Relaxed structures: Fm-3m KCl(100) on P4mm PbTiO3(100)

4 cells of KCl(100) on 5 of PbTiO3(100), with [01-1] along [02-1]; the film is strained by +4.7% and −1.3% in the plane and −0.2% along its normal. The learned potential PET-MAD placed the film on the substrate, for up to three pairs of terminations. DFT then relaxed up to 6 Å on each side of the interface, with the rest of the substrate held and the rest of the film rigid, and the same atoms of each slab alone.

The strained slab of Fm-3m KCl(100) alone (24 Cl and 24 K atoms), relaxed in r2SCAN+rVV10:
48
Lattice="-7.7907 4.1329 0 -3.8953 -8.2659 0 0 0 28.8" pbc="T T F"
K -8.807 -4.231 6.645
Cl -5.886 -3.205 6.626
Cl -9.783 -1.14 6.625
Cl -3.94 0.93 6.619
Cl -7.828 2.999 6.618
K -4.911 -6.295 6.655
K -2.965 -2.16 6.65
K -6.861 -0.103 6.651
Cl -4.923 -6.315 9.736
Cl -8.809 -4.247 9.729
K -5.884 -3.21 9.73
Cl -2.968 -2.173 9.731
K -9.789 -1.154 9.732
Cl -6.866 -0.113 9.734
K -3.948 0.92 9.728
K -7.831 2.984 9.725
K -4.916 -6.313 12.843
K -8.812 -4.247 12.843
Cl -5.89 -3.214 12.843
K -2.969 -2.181 12.843
Cl -9.785 -1.147 12.843
K -6.864 -0.114 12.843
Cl -3.942 0.919 12.843
Cl -7.838 2.986 12.843
Cl -4.916 -6.313 15.957
Cl -8.812 -4.247 15.957
K -5.89 -3.214 15.957
Cl -2.969 -2.181 15.957
K -9.785 -1.147 15.957
Cl -6.864 -0.114 15.957
K -3.942 0.919 15.957
K -7.838 2.986 15.957
K -4.91 -6.307 19.073
K -8.805 -4.24 19.073
Cl -5.887 -3.209 19.072
K -2.962 -2.174 19.073
Cl -9.782 -1.143 19.072
K -6.858 -0.107 19.073
Cl -3.939 0.924 19.072
Cl -7.835 2.99 19.072
Cl -4.919 -6.31 22.182
Cl -8.814 -4.243 22.182
K -5.892 -3.21 22.153
Cl -2.971 -2.177 22.182
K -9.788 -1.144 22.153
Cl -6.866 -0.11 22.182
K -3.945 0.923 22.153
K -7.84 2.989 22.153

The interface (24 Cl, 24 K, 75 O, 25 Pb and 25 Ti atoms), relaxed in r2SCAN+rVV10:
173
Lattice="-7.7907 4.1329 0 -3.8953 -8.2659 0 0 0 50.4" pbc="T T F"
O -7.788 -5.756 7.118
O -3.892 -5.756 7.118
O -7.788 -1.623 7.118
O -3.892 -1.623 7.118
O -7.788 2.51 7.118
O -9.738 -3.665 7.228
O -5.842 -3.665 7.228
O -1.947 -3.665 7.228
O -5.842 0.468 7.228
O -1.947 0.468 7.228
Ti -5.845 -6.03 7.307
Ti -9.741 -1.897 7.307
Ti -5.845 -1.897 7.307
Ti -1.95 -1.897 7.307
Ti -5.845 2.236 7.307
Pb -3.896 -8.19 8.971
Pb -7.791 -4.057 8.971
Pb -3.896 -4.057 8.971
Pb -7.791 0.076 8.971
Pb -3.896 0.076 8.971
O -5.843 -5.753 9.116
O -9.738 -1.62 9.116
O -5.843 -1.62 9.116
O -1.948 -1.62 9.116
O -5.843 2.512 9.116
Ti -5.849 -6.039 11.102
O -7.79 -5.717 11.079
O -3.894 -5.717 11.079
O -9.74 -3.671 11.082
O -5.845 -3.671 11.082
O -1.949 -3.671 11.082
Ti -9.745 -1.906 11.102
Ti -5.849 -1.906 11.102
Ti -1.954 -1.906 11.102
O -7.79 -1.584 11.079
O -3.894 -1.584 11.079
O -5.844 0.461 11.082
O -1.949 0.462 11.082
Ti -5.849 2.227 11.102
O -7.79 2.549 11.079
Pb -3.895 -8.25 13.015
O -5.843 -5.723 13.015
Pb -7.791 -4.117 13.015
Pb -3.895 -4.117 13.015
O -9.738 -1.59 13.015
O -5.843 -1.59 13.015
O -1.948 -1.59 13.015
Pb -7.791 0.016 13.015
Pb -3.895 0.016 13.015
O -5.843 2.542 13.015
Ti -5.843 -6.035 14.963
O -7.791 -5.723 14.963
O -3.895 -5.723 14.963
O -9.738 -3.69 14.963
O -5.843 -3.69 14.963
O -1.948 -3.69 14.963
Ti -9.738 -1.902 14.963
Ti -5.843 -1.902 14.963
Ti -1.948 -1.902 14.963
O -7.791 -1.59 14.963
O -3.895 -1.59 14.963
O -5.843 0.443 14.963
O -1.948 0.443 14.963
Ti -5.843 2.231 14.963
O -7.791 2.542 14.963
Pb -3.895 -8.25 16.911
O -5.843 -5.723 16.911
Pb -7.791 -4.117 16.911
Pb -3.895 -4.117 16.911
O -9.738 -1.59 16.911
O -5.843 -1.59 16.911
O -1.948 -1.59 16.911
Pb -7.791 0.016 16.911
Pb -3.895 0.016 16.911
O -5.843 2.542 16.911
Ti -5.843 -6.035 18.858
O -7.791 -5.723 18.858
O -3.895 -5.723 18.858
O -9.738 -3.69 18.858
O -5.843 -3.69 18.858
O -1.948 -3.69 18.858
Ti -9.738 -1.902 18.858
Ti -5.843 -1.902 18.858
Ti -1.948 -1.902 18.858
O -7.791 -1.59 18.858
O -3.895 -1.59 18.858
O -5.843 0.443 18.858
O -1.948 0.443 18.858
Ti -5.843 2.231 18.858
O -7.791 2.542 18.858
O -5.83 -5.721 20.796
Pb -3.897 -4.167 20.776
Pb -11.683 -4.129 20.763
Pb -7.818 -4.147 20.76
O -9.738 -1.585 20.796
O -5.843 -1.57 20.797
O -1.952 -1.569 20.786
Pb -7.786 -0.006 20.76
Pb -3.893 0.009 20.759
O -5.848 2.552 20.796
O -5.84 -3.739 22.745
O -3.907 -1.553 22.716
Ti -5.877 -5.998 22.821
O -7.803 -5.706 22.754
O -3.885 -5.702 22.822
O -9.724 -3.687 22.763
O -1.921 -3.735 22.759
Ti -5.829 -1.976 22.759
Ti -1.964 -1.961 22.753
Ti -9.721 -1.897 22.814
O -7.76 -1.576 22.758
O -1.917 0.468 22.802
Ti -5.846 2.285 22.846
O -7.804 2.585 22.754
O -5.877 0.471 22.878
Pb -0.209 -0.072 24.528
Pb -7.849 -4.174 24.644
O -1.993 -1.573 24.578
Pb -3.943 -0.201 24.606
Pb -7.619 -0.085 24.55
O -5.876 -5.693 24.682
O -9.675 -1.575 24.674
O -5.806 -1.629 24.651
O -5.86 2.66 24.678
Pb -3.838 -4.428 24.759
Cl -3.929 -5.807 27.69
K -4.961 -2.637 27.676
Cl -5.876 0.299 27.726
K -2.876 1.426 27.668
K -6.768 3.258 27.71
Cl -7.821 -3.831 27.802
Cl -1.985 -1.69 27.814
K -8.864 -0.753 27.757
K -3.928 -5.881 30.808
Cl -4.906 -2.784 30.818
K -1.981 -1.742 30.839
Cl -8.79 -0.732 30.84
K -5.862 0.308 30.824
Cl -2.95 1.365 30.817
Cl -6.836 3.412 30.824
K -7.814 -3.826 30.866
Cl -3.92 -5.892 33.938
Cl -7.816 -3.826 33.938
K -4.894 -2.792 33.938
Cl -1.973 -1.759 33.938
K -8.789 -0.726 33.938
Cl -5.868 0.307 33.938
K -2.946 1.341 33.938
K -6.842 3.407 33.938
K -3.92 -5.892 37.053
K -7.816 -3.826 37.053
Cl -4.894 -2.792 37.053
K -1.973 -1.759 37.053
Cl -8.789 -0.726 37.053
K -5.868 0.307 37.053
Cl -2.946 1.341 37.053
Cl -6.842 3.407 37.053
Cl -3.917 -5.888 40.167
Cl -7.813 -3.821 40.167
K -4.888 -2.785 40.169
Cl -1.97 -1.755 40.167
K -8.783 -0.719 40.169
Cl -5.865 0.312 40.167
K -2.94 1.347 40.169
K -6.836 3.414 40.169
K -3.923 -5.888 43.249
K -7.818 -3.822 43.249
K -1.975 -1.756 43.249
K -5.87 0.311 43.249
Cl -4.897 -2.789 43.278
Cl -8.792 -0.722 43.278
Cl -2.949 1.344 43.278
Cl -6.844 3.411 43.278
